Relaxed structures: C2/c Ta2O5(110) on Fm-3m NaCl(100)

2 cells of Ta2O5(110) on 5 of NaCl(100), with [001] along [001]; the film is strained by +4.9% and +0.1% in the plane and −1.7% along its normal. The learned potential PET-MAD placed the film on the substrate, for up to three pairs of terminations. DFT then relaxed up to 6 Å on each side of the interface, with the rest of the substrate held and the rest of the film rigid, and the same atoms of each slab alone.

The interface (35 Cl, 35 Na, 80 O and 32 Ta atoms), relaxed in r2SCAN+rVV10:
182
Lattice="3.9255 3.9255 0 -11.7764 7.8509 0 0 0 50.4" pbc="T T F"
Cl -1.96 1.96 7.172
Cl -5.885 5.886 7.172
Cl -1.96 5.886 7.172
Cl -9.811 9.811 7.172
Cl -5.885 9.811 7.172
Na -3.922 3.925 7.278
Na 0.003 3.925 7.278
Na -11.773 7.85 7.278
Na -7.848 7.85 7.278
Na -3.922 7.85 7.278
Na -1.952 1.968 9.985
Cl -3.923 3.925 10.017
Cl 0.002 3.925 10.017
Na -5.877 5.893 9.985
Na -1.952 5.893 9.985
Cl -11.774 7.85 10.017
Cl -7.848 7.85 10.017
Cl -3.923 7.85 10.017
Na -9.803 9.819 9.985
Na -5.877 9.819 9.985
Na 0 0 12.784
Cl -1.963 1.963 12.784
Cl 1.963 1.963 12.784
Na -3.925 3.925 12.784
Na 0 3.925 12.784
Cl -5.888 5.888 12.784
Cl -1.963 5.888 12.784
Na -7.851 7.851 12.784
Na -3.926 7.851 12.784
Cl -5.888 9.814 12.784
Cl 0 0 15.559
Na -1.963 1.963 15.559
Na 1.963 1.963 15.559
Cl -3.925 3.925 15.559
Cl 0 3.925 15.559
Na -5.888 5.888 15.559
Na -1.963 5.888 15.559
Cl -7.851 7.851 15.559
Cl -3.926 7.851 15.559
Na -5.888 9.814 15.559
Na 0 0 18.335
Cl -1.963 1.963 18.335
Cl 1.963 1.963 18.335
Na -3.925 3.925 18.335
Na 0 3.925 18.335
Cl -5.888 5.888 18.335
Cl -1.963 5.888 18.335
Na -7.851 7.851 18.335
Na -3.926 7.851 18.335
Cl -5.888 9.814 18.335
Na -2.015 1.923 21.062
Na 1.965 1.969 21.147
Cl -3.952 3.873 21.092
Cl -0.029 3.865 21.134
Na -5.861 5.906 21.09
Na -2.016 5.864 21.132
Cl -7.826 7.92 21.105
Cl -3.906 7.881 21.113
Na -5.811 9.841 21.073
Cl -11.766 7.851 21.265
Cl -1.98 5.644 23.848
Cl -5.892 6.067 23.753
Na -7.707 8.058 23.811
Na -0.095 3.69 23.89
Na -4.231 4.041 23.902
Cl -9.78 9.813 23.887
Cl -2.4 2.053 23.989
Cl -5.444 9.7 24.103
Na -3.69 7.612 24.268
Na 3.902 3.927 24.363
O -4.346 3.431 26.189
O -10.345 7.348 26.282
O -3.36 8.703 26.327
O -1.267 0.893 26.352
Ta -2.711 2.189 26.521
Ta -8.718 6.06 26.553
O 0.678 2.409 27.209
O -1.734 3.493 27.23
O -5.259 6.3 27.155
O -7.675 7.377 27.189
Ta -5.543 4.326 27.407
Ta 0.334 0.425 27.521
O 0.359 5.17 27.84
O -5.602 9.086 27.91
O -2.325 6.714 28.247
O -8.228 10.635 28.312
Ta -0.112 3.413 28.582
Ta -6.049 7.282 28.566
O -4.134 4.56 28.733
O -10.004 8.481 28.805
O -0.808 1.56 29.096
O -6.712 5.448 29.068
O 1.397 3.331 29.739
O -1.488 4.392 29.735
O -4.508 7.235 29.705
Ta -2.91 5.579 29.757
O -7.373 8.263 29.755
Ta -8.765 9.489 29.797
O -3.094 2.114 30.759
Ta 2.329 4.864 30.793
O -8.98 6.024 30.766
Ta -3.555 8.776 30.788
O -2.036 7.142 30.859
O -7.915 11.072 30.883
O -3.823 5.019 31.507
O -9.712 8.944 31.507
O -0.444 1.974 31.799
O -6.332 5.899 31.799
Ta -4.3 2.969 31.988
Ta -10.188 6.894 31.988
O 1.667 3.802 32.282
O -4.221 7.727 32.282
O -0.978 5.303 32.73
O -6.866 9.229 32.73
Ta 1.061 2.215 33.027
Ta -4.827 6.14 33.027
O -2.793 3.207 33.214
O -8.681 7.133 33.214
O -5.301 4.088 33.506
O -11.19 8.013 33.506
O -3.182 5.874 34.13
O -9.07 9.799 34.13
O -0.163 3.064 34.267
Ta -1.658 4.252 34.258
O -6.051 6.989 34.267
Ta -7.546 8.177 34.258
O 2.109 4.709 35.174
Ta -2.287 7.448 35.184
O -3.78 8.635 35.174
Ta -8.175 11.373 35.184
O -0.762 5.822 35.314
O -6.65 9.748 35.314
O -2.566 3.683 35.936
O -8.454 7.608 35.936
O -5.075 4.564 36.228
O -10.963 8.489 36.228
Ta 0.883 5.558 36.417
Ta -5.005 9.484 36.417
O -2.964 6.392 36.71
O -8.852 10.317 36.71
O 0.28 3.968 37.159
O -5.608 7.893 37.159
Ta -3.57 4.804 37.455
Ta -9.458 8.73 37.455
O -1.536 1.871 37.643
O -7.424 5.797 37.643
O -4.044 2.752 37.935
O -9.932 6.678 37.935
Ta -0.399 2.925 38.644
O -1.913 4.56 38.592
Ta -6.287 6.85 38.644
O -7.802 8.485 38.592
O 1.099 1.752 38.651
O -4.789 5.678 38.651
O -2.424 7.314 39.643
O -8.312 11.239 39.643
O 0.54 4.48 39.687
Ta -1.02 6.122 39.688
O -5.348 8.405 39.687
Ta -6.908 10.047 39.688
O -1.159 2.306 40.365
O -7.047 6.231 40.365
O -3.725 3.21 40.742
O -9.613 7.135 40.742
Ta 2.08 4.378 40.821
Ta -3.809 8.304 40.821
O -1.578 4.935 41.21
O -7.466 8.86 41.21
O 1.592 2.536 41.344
O -4.296 6.462 41.344
Ta -2.283 3.409 42.047
Ta -8.172 7.335 42.047
O -0.217 0.245 42.081
O -6.106 4.17 42.081
O 1.315 5.342 42.231
O -4.573 9.267 42.231
Ta 0.82 1.576 42.677
Ta -5.069 5.501 42.677
O -0.556 2.807 43.137
O -6.444 6.733 43.137
O -3.488 4.416 43.226
O -9.376 8.342 43.226

The strained slab of C2/c Ta2O5(110) alone (80 O and 32 Ta atoms), relaxed in r2SCAN+rVV10:
112
Lattice="3.9255 3.9255 0 -11.7764 7.8509 0 0 0 30.24" pbc="T T F"
O -4.393 3.37 6.616
O -10.281 7.295 6.616
O -1.419 1.035 6.697
O -7.307 4.96 6.696
Ta -2.81 2.257 7.142
Ta -8.698 6.182 7.141
O 0.609 2.446 7.6
O -5.279 6.371 7.601
Ta 0.3 0.446 7.787
O -1.789 3.58 7.771
Ta -5.588 4.371 7.787
O -7.677 7.506 7.771
O 0.354 5.226 8.483
O -5.534 9.152 8.483
O -2.36 6.773 8.644
O -8.248 10.699 8.644
Ta -0.15 3.395 9.03
Ta -6.038 7.32 9.031
O -4.149 4.591 9.098
O -10.037 8.517 9.098
O -0.826 1.543 9.479
O -6.715 5.468 9.479
O 1.396 3.297 10.158
O -1.519 4.394 10.204
Ta -2.927 5.592 10.163
O -4.492 7.223 10.158
O -7.407 8.319 10.203
Ta -8.816 9.518 10.163
O -3.088 2.107 11.175
Ta 2.333 4.854 11.196
O -8.976 6.032 11.175
Ta -3.555 8.78 11.196
O -2.032 7.148 11.254
O -7.92 11.074 11.254
O -3.826 5.021 11.906
O -9.714 8.946 11.906
O -0.447 1.976 12.198
O -6.335 5.901 12.198
Ta -4.302 2.971 12.387
Ta -10.19 6.896 12.387
O 1.664 3.804 12.68
O -4.224 7.729 12.68
O -0.98 5.306 13.129
O -6.868 9.231 13.129
Ta 1.058 2.216 13.426
Ta -4.83 6.142 13.426
O -2.796 3.209 13.613
O -8.684 7.135 13.613
O -5.304 4.09 13.905
O -11.192 8.015 13.905
O -3.184 5.876 14.529
O -9.072 9.801 14.529
O -0.166 3.066 14.666
Ta -1.66 4.253 14.657
O -6.054 6.991 14.666
Ta -7.548 8.179 14.657
O 2.106 4.711 15.573
Ta -2.289 7.45 15.583
O -3.782 8.637 15.573
Ta -8.178 11.375 15.583
O -0.765 5.824 15.713
O -6.653 9.75 15.713
O -2.568 3.685 16.334
O -8.457 7.61 16.334
O -5.077 4.566 16.626
O -10.966 8.491 16.626
Ta 0.881 5.56 16.816
Ta -5.007 9.486 16.816
O -2.966 6.394 17.109
O -8.854 10.319 17.109
O 0.277 3.97 17.558
O -5.611 7.895 17.558
Ta -3.572 4.806 17.854
Ta -9.46 8.732 17.854
O -1.538 1.873 18.042
O -7.426 5.799 18.042
O -4.046 2.754 18.333
O -9.934 6.68 18.333
O 1.097 1.754 19.05
Ta -0.401 2.927 19.042
O -1.916 4.562 18.991
O -4.791 5.68 19.05
Ta -6.29 6.852 19.042
O -7.804 8.487 18.991
O -2.426 7.316 20.042
O -8.315 11.241 20.042
O 0.538 4.482 20.086
Ta -1.022 6.124 20.087
O -5.35 8.407 20.086
Ta -6.91 10.049 20.087
O -1.161 2.308 20.764
O -7.049 6.233 20.764
O -3.727 3.212 21.141
O -9.615 7.137 21.141
Ta 2.077 4.38 21.22
Ta -3.811 8.306 21.22
O -1.58 4.937 21.609
O -7.469 8.862 21.609
O 1.589 2.538 21.743
O -4.299 6.463 21.743
Ta -2.286 3.411 22.445
Ta -8.174 7.337 22.445
O -0.22 0.247 22.48
O -6.108 4.172 22.48
O 1.313 5.344 22.63
O -4.575 9.269 22.63
Ta 0.817 1.578 23.075
Ta -5.071 5.503 23.075
O -0.558 2.809 23.536
O -6.446 6.735 23.536
O -3.49 4.418 23.625
O -9.379 8.344 23.625
